Relaxed structures: R-3m RbHoS2(10-14) on R3m InGaZnO4(11-20)

3 cells of RbHoS2(10-14) on 2 of InGaZnO4(11-20), with [12-3-1] along [2-201]; the film is strained by −3.9% and −4.8% in the plane and +1.9% along its normal. The learned potential PET-MAD placed the film on the substrate, for up to three pairs of terminations. DFT then relaxed up to 6 Å on each side of the interface, with the rest of the substrate held and the rest of the film rigid, and the same atoms of each slab alone.

The strained slab of R-3m RbHoS2(10-14) alone (21 Ho, 21 Rb and 42 S atoms), relaxed in r2SCAN+rVV10:
84
Lattice="-3.822 8.5737 0 -11.4659 0 0 0 0 33.6" pbc="T T F"
Rb -9.165 0.091 7.135
Rb -6.617 2.949 7.135
Rb -4.069 5.807 7.135
S -0.857 0.357 7.371
S -9.775 3.215 7.371
S -7.227 6.073 7.371
Ho -3.406 0.068 7.944
Ho -12.324 2.925 7.944
Ho -9.776 5.783 7.944
S -3.545 2.76 7.963
S -12.463 5.618 7.963
S -9.915 8.476 7.963
S -3.396 0.058 10.56
Rb -9.197 2.687 10.646
S -12.314 2.916 10.56
Rb -6.649 5.545 10.646
S -9.766 5.774 10.56
Rb -4.101 8.402 10.646
Ho -3.533 2.751 10.742
Ho -12.451 5.609 10.742
Ho -9.903 8.466 10.742
S -6.15 2.522 11.004
S -3.602 5.38 11.004
S -12.52 8.238 11.004
S -3.414 2.653 13.495
S -12.332 5.511 13.495
S -9.784 8.369 13.495
Rb -11.807 2.444 13.769
Ho -6.073 2.447 13.768
Rb -9.259 5.302 13.769
Ho -3.525 5.305 13.768
Ho -12.443 8.163 13.768
Rb -6.711 8.16 13.769
S -8.734 2.237 14.042
S -6.186 5.095 14.042
S -3.638 7.953 14.042
S -5.986 2.389 16.524
S -3.438 5.246 16.524
S -12.356 8.104 16.524
Ho -8.645 2.183 16.797
Rb -2.913 2.18 16.798
Rb -11.831 5.037 16.798
Ho -6.097 5.041 16.797
Rb -9.283 7.895 16.798
Ho -3.549 7.899 16.797
S -11.306 1.973 17.072
S -8.758 4.831 17.072
S -6.21 7.689 17.072
S -8.558 2.124 19.554
S -6.01 4.982 19.554
S -14.928 7.84 19.554
Ho -11.217 1.918 19.827
Rb -5.485 1.915 19.828
Ho -8.669 4.776 19.827
Rb -2.937 4.773 19.828
Rb -11.855 7.631 19.828
Ho -6.121 7.634 19.827
S -2.412 1.709 20.101
S -11.33 4.566 20.101
S -8.782 7.424 20.101
S -11.133 1.833 22.601
S -8.585 4.691 22.601
S -6.037 7.549 22.601
Ho -2.293 1.615 22.875
Ho -11.211 4.473 22.875
Ho -8.663 7.33 22.875
S -4.987 1.455 23.047
Rb -8.095 1.676 22.991
S -2.439 4.312 23.047
Rb -5.547 4.534 22.991
S -11.357 7.17 23.047
Rb -14.465 7.391 22.991
Ho -4.972 1.444 25.698
S -2.274 1.596 25.667
Ho -2.424 4.302 25.698
S -11.192 4.454 25.667
Ho -11.342 7.16 25.698
S -8.644 7.312 25.667
S -7.532 1.162 26.259
S -4.984 4.02 26.259
S -13.902 6.878 26.259
Rb -10.677 1.414 26.525
Rb -8.129 4.272 26.525
Rb -5.581 7.13 26.525
